Relaxed surfaces of ZrHf3O (R3)

Miller indices refer to the conventional cell with roughly a = 5.6 Å, c = 30.7 Å. A slab's termination, or an adsorbate's site, needn't be the most stable one. Unless it was free, the lattice is the bulk crystal's, which may come from another functional.

A (0001) slab (9 Hf, 3 O and 3 Zr atoms), relaxed in RPBE with the first 7 atoms held:
15
Lattice="5.6419 0 0 -2.821 4.8861 0 0 0 24.0172" pbc="T T F"
O 0 0 6.61
Hf 1.836 0.004 7.601
Hf 4.721 1.588 7.601
Hf 1.906 3.294 7.601
Hf 3.758 0.005 10.055
Hf 0.946 1.629 10.055
Hf 3.759 3.252 10.055
O 2.821 1.629 11.404
Hf 1.879 0.031 12.727
Hf 4.676 1.612 12.727
Hf 1.908 3.243 12.727
O 0 0 13.933
Zr 0.93 1.628 15.223
Zr -1.876 3.267 15.223
Zr 0.946 4.878 15.223

A (0001) slab with CO added as an adsorbate (1 C, 27 Hf, 10 O and 9 Zr atoms), relaxed in RPBE with the first 21 atoms held:
47
Lattice="0 9.7721 0 -8.4629 4.8861 0 0 0 24.0172" pbc="T T F"
O 0 0 6.61
O -2.821 4.886 6.61
O -5.642 9.772 6.61
Hf -0.921 1.588 7.601
Hf -3.736 3.294 7.601
Hf -6.627 4.89 7.601
Hf -0.985 4.89 7.601
Hf -3.742 6.474 7.601
Hf -6.557 8.18 7.601
Hf -0.915 8.18 7.601
Hf -3.806 9.776 7.601
Hf -6.563 11.36 7.601
Hf -1.883 3.252 10.055
Hf -4.705 4.891 10.055
Hf -7.517 6.516 10.055
Hf -1.875 6.516 10.055
Hf -4.704 8.138 10.055
Hf -7.526 9.777 10.055
Hf -1.884 9.777 10.055
Hf -4.696 11.402 10.055
Hf -7.525 13.024 10.055
O -2.796 1.622 11.404
O -5.633 6.522 11.402
O -0.001 6.51 11.399
Hf -0.917 1.633 12.732
Hf -3.726 3.248 12.696
Hf -6.575 4.901 12.722
Hf -0.963 4.929 12.717
Hf -3.772 6.524 12.729
Hf -6.553 8.111 12.727
Hf -0.928 8.138 12.717
Hf -6.604 11.374 12.718
Hf -3.782 9.844 12.754
O -0.001 0.001 13.925
O -2.822 4.886 13.92
O -5.653 9.801 13.954
Zr -1.866 3.216 15.184
Zr -4.66 4.855 15.243
Zr -4.71 8.183 15.205
Zr -7.584 9.699 15.193
Zr -1.914 9.803 15.191
Zr -1.903 6.499 15.267
Zr -7.591 13.007 15.271
Zr -7.422 6.31 15.404
Zr -4.885 11.516 15.47
C -5.748 3.369 16.527
O -6.425 4.594 16.689

A (0001) slab with CO added as an adsorbate (1 C, 27 Hf, 10 O and 9 Zr atoms), relaxed in RPBE with the first 21 atoms held:
47
Lattice="0 9.7721 0 -8.4629 4.8861 0 0 0 24.0172" pbc="T T F"
O 0 0 6.61
O -2.821 4.886 6.61
O -5.642 9.772 6.61
Hf -0.921 1.588 7.601
Hf -3.736 3.294 7.601
Hf -6.627 4.89 7.601
Hf -0.985 4.89 7.601
Hf -3.742 6.474 7.601
Hf -6.557 8.18 7.601
Hf -0.915 8.18 7.601
Hf -3.806 9.776 7.601
Hf -6.563 11.36 7.601
Hf -1.883 3.252 10.055
Hf -4.705 4.891 10.055
Hf -7.517 6.516 10.055
Hf -1.875 6.516 10.055
Hf -4.704 8.138 10.055
Hf -7.526 9.777 10.055
Hf -1.884 9.777 10.055
Hf -4.696 11.402 10.055
Hf -7.525 13.024 10.055
O -2.812 1.625 11.393
O -5.647 6.533 11.412
O -0.017 6.528 11.399
Hf -0.967 1.599 12.712
Hf -3.717 3.248 12.713
Hf -6.579 4.918 12.726
Hf -0.93 4.933 12.717
Hf -3.805 6.466 12.742
Hf -0.931 8.129 12.725
Hf -6.592 8.158 12.74
Hf -3.758 9.779 12.707
Hf -6.584 11.41 12.675
O -0.007 0.008 13.909
O -5.66 9.807 13.943
O -2.829 4.869 13.953
Zr -1.772 3.271 15.207
Zr -7.526 6.539 15.202
Zr -1.943 6.514 15.227
Zr -4.683 8.082 15.194
Zr -4.604 11.336 15.236
Zr -4.678 4.707 15.339
Zr -1.853 9.77 15.26
Zr -7.567 13.114 15.272
Zr -7.393 9.95 15.44
C -6.446 11.549 16.471
O -5.747 12.768 16.591
